Relaxed point defects in Bi2Mg4O9 (P-3c1)

Each is one defect in a periodic cell, named by the atoms that it adds and removes. Nearby atoms may have rearranged, and its site needn't be the most stable one. Unless it was free, the lattice is the bulk crystal's, which may come from another functional.

One interstitial N atom (Bi12Mg24NO54, net moment 1 μB), relaxed in r2SCAN with the lattice free:
91
Lattice="0.0541 -0.0167 14.3268 7.9149 4.5884 -14.302 0.0128 9.1981 14.316" pbc="T T T"
O 6.073 4.433 -8.32
O 6.9 6.142 -5.981
Mg 5.298 6.125 -4.516
O 3.426 3.258 -3.596
O 6.358 4.582 -3.612
O 6.059 7.833 -3.63
Mg 7.925 7.661 -2.732
Bi 7.917 4.592 -2.045
O 7.075 6.302 -1.298
O 7.142 9.061 -1.24
O 4.469 4.436 -1.12
Mg 2.55 1.494 -0.577
Mg 5.283 6.154 -0.169
Mg 7.917 10.727 -0.227
O 0.961 1.519 0.875
O 3.623 2.324 1.231
O 6.065 4.669 1.208
O 3.747 6.396 1.217
O 6.31 7.31 1.231
O 6.379 10.9 1.202
Bi 2.6 4.657 1.864
Bi 0.022 0.091 1.983
Bi 5.585 9.1 2.006
Mg 5.273 6.084 2.701
O 7.227 5.93 3.598
O 4.593 7.817 3.649
O 6.994 9.199 3.63
O 7.181 12.438 3.59
O 1.865 3.213 3.706
O 4.3 4.587 3.677
Mg 5.379 3.082 4.493
Bi 2.692 4.607 5.081
Bi 5.384 9.181 5.158
O 0.95 1.637 5.896
O 3.692 2.931 5.9
O 3.4 9.161 5.859
O 0.843 4.461 6.015
O 3.491 6.307 5.969
O 6.437 7.6 5.982
O 6.178 10.862 6.037
Mg 5.334 6.108 6.891
Mg 0.054 3.069 7.376
Mg 2.661 7.667 7.355
Mg 5.316 12.23 7.38
O 4.561 4.711 8.334
O 4.511 7.499 8.305
O 1.86 2.871 8.383
O 1.621 6.177 8.372
O 7.235 9.302 8.377
O 4.256 10.76 8.373
O 7.152 12.069 8.362
Bi 2.676 4.597 9.142
Bi 5.335 9.184 9.143
Mg 0.018 6.138 9.817
Mg 2.663 10.727 9.85
O 0.824 1.357 10.713
O 1.121 4.607 10.713
O 3.486 5.966 10.722
O 0.768 7.851 10.697
O 3.753 9.18 10.702
O 6.111 10.539 10.705
Mg 2.644 7.668 11.574
Mg 5.306 12.236 11.577
Bi 2.704 4.623 12.263
Bi 5.332 9.174 12.254
O 1.878 9.005 13.001
O 4.479 10.884 13.032
O 1.633 3.071 13.08
O 1.847 6.291 13.087
O 4.269 7.671 13.141
O 6.908 12.197 13.057
Mg 0.049 3.106 14.486
Mg 2.637 7.608 14.501
Mg 5.427 12.233 14.477
O 0.623 4.805 15.482
O 0.855 7.575 15.491
O 3.254 9.455 15.477
N 3.126 10.542 16.154
Mg 0.102 6.198 16.982
O 1.948 5.949 17.863
O 1.612 9.139 17.954
O 4.697 10.542 18.038
Mg 2.753 10.703 18.444
Mg 0.085 3.058 18.812
Mg 2.744 7.593 18.769
Bi 0.044 9.127 19.453
O 1.127 7.601 20.3
Mg 0.093 6.099 21.24
Mg 2.715 10.717 21.352
O 1.954 9.312 22.683
Bi 0.051 9.184 23.457
